Relaxed surfaces of Sc2SiTe (Cmcm)

Miller indices refer to the conventional cell with roughly a = 4.0 Å, b = 22.2 Å, c = 3.9 Å. A slab's termination, or an adsorbate's site, needn't be the most stable one. Unless it was free, the lattice is the bulk crystal's, which may come from another functional.

A (010) slab (4 Sc, 2 Si and 2 Te atoms), relaxed in r2SCAN:
8
Lattice="3.835 0 0 0 3.9681 0 0 0 23.59" pbc="T T F"
Te 0.959 0 7.416
Sc 2.876 1.984 8.318
Sc 0.959 0 10.438
Si 2.876 1.984 10.981
Si 0.959 1.984 12.609
Sc 2.876 0 13.152
Sc 0.959 1.984 15.272
Te 2.876 0 16.174
